Relaxed structures: Ni(001) on ZrN(110) (rock salt structure)

The metal film is strained to fit the substrate, and the learned potential PET-MAD placed it. DFT then relaxed the substrate's upper half and the film's two nearest planes, with the rest of the film rigid.

The substrate's slab alone (30 N and 30 Zr atoms), relaxed in r2SCAN+rVV10:
60
Lattice="3.2365 4.5771 0 -9.7096 9.1543 0 0 0 26.1991" pbc="T T F"
Zr -1.617 2.29 5.529
Zr 1.619 2.29 5.529
N -4.854 4.578 5.5
N -1.617 4.578 5.5
N 1.619 4.578 5.5
Zr -4.854 6.868 5.529
Zr -1.617 6.867 5.529
N -8.091 9.155 5.5
N -4.854 9.155 5.5
Zr -4.854 11.445 5.529
Zr 0.001 0.001 6.931
Zr -3.235 4.578 6.931
Zr 0.001 4.578 6.931
Zr -6.472 9.156 6.931
Zr -3.235 9.156 6.931
N 0.001 2.29 6.994
N -6.472 6.867 6.994
N -3.236 6.867 6.994
N 0.001 6.867 6.994
N -6.472 11.444 6.994
Zr -1.618 2.289 8.633
Zr 1.618 2.289 8.633
N -4.855 4.577 8.634
N -1.618 4.577 8.634
N 1.618 4.577 8.634
Zr -4.855 6.866 8.633
Zr -1.618 6.866 8.633
N -8.091 9.154 8.634
N -4.855 9.154 8.634
Zr -4.855 11.443 8.633
N 0.001 2.289 10.245
N -6.473 6.866 10.245
N -3.236 6.866 10.245
N 0 6.866 10.245
N -6.473 11.443 10.245
Zr 0.001 0 10.285
Zr -3.236 4.577 10.285
Zr 0.001 4.577 10.285
Zr -6.473 9.155 10.285
Zr -3.236 9.155 10.285
N -4.855 4.577 11.916
N -1.618 4.577 11.916
N 1.618 4.577 11.916
N -8.091 9.155 11.916
N -4.855 9.155 11.916
Zr -1.618 2.289 11.96
Zr 1.618 2.289 11.96
Zr -4.855 6.866 11.96
Zr -1.618 6.866 11.96
Zr -4.855 11.443 11.96
Zr 0 0 13.369
N 0 2.289 13.395
Zr -3.236 4.577 13.369
Zr 0 4.577 13.369
N -6.473 6.866 13.395
N -3.236 6.866 13.395
N 0 6.866 13.395
Zr -6.473 9.155 13.369
Zr -3.236 9.155 13.369
N -6.473 11.443 13.395

The strained film alone (48 Ni atoms), relaxed in r2SCAN+rVV10:
48
Lattice="3.2365 4.5771 0 -9.7096 9.1543 0 0 0 26.1991" pbc="T T F"
Ni -0.295 2.353 15.746
Ni -3.532 3.497 15.746
Ni 1.862 3.497 15.746
Ni -1.374 4.642 15.746
Ni -4.611 5.786 15.746
Ni 0.783 5.786 15.746
Ni -2.453 6.93 15.746
Ni -5.69 8.075 15.746
Ni -8.926 9.219 15.746
Ni -3.532 9.219 15.746
Ni -6.769 10.363 15.746
Ni -4.611 11.507 15.746
Ni -1.914 2.925 17.39
Ni 0.244 4.069 17.39
Ni -2.993 5.214 17.39
Ni 2.402 5.214 17.39
Ni -6.229 6.358 17.39
Ni -0.835 6.358 17.39
Ni -4.071 7.502 17.39
Ni -7.308 8.646 17.39
Ni -1.914 8.647 17.39
Ni -5.15 9.791 17.39
Ni -8.387 10.935 17.39
Ni -6.229 12.079 17.39
Ni -0.297 2.352 19.131
Ni -3.533 3.496 19.131
Ni 1.861 3.496 19.131
Ni -1.376 4.64 19.131
Ni -4.612 5.784 19.131
Ni 0.782 5.785 19.131
Ni -2.454 6.929 19.131
Ni -5.691 8.073 19.131
Ni -8.928 9.217 19.131
Ni -3.533 9.217 19.131
Ni -6.77 10.362 19.131
Ni -4.612 11.506 19.131
Ni -1.915 2.924 20.864
Ni 0.243 4.068 20.864
Ni -2.994 5.212 20.864
Ni 2.4 5.212 20.864
Ni -6.23 6.357 20.864
Ni -0.836 6.357 20.864
Ni -4.073 7.501 20.864
Ni -7.309 8.645 20.864
Ni -1.915 8.645 20.864
Ni -5.151 9.789 20.864
Ni -8.388 10.934 20.864
Ni -6.23 12.078 20.864
